Relaxed structures: bilayer NbMoS4

The layers stand free in vacuum.

One layer alone (1 Mo, 1 Nb and 4 S atoms), relaxed in r2SCAN+rVV10:
6
Lattice="3.2694 0 0 0 5.6659 0 0 0 25.92" pbc="T T F"
S 0 1.903 14.433
S 1.635 4.68 14.465
Nb 1.635 0.961 15.99
Mo 0 3.748 15.99
S 0 1.903 17.547
S 1.635 4.68 17.515
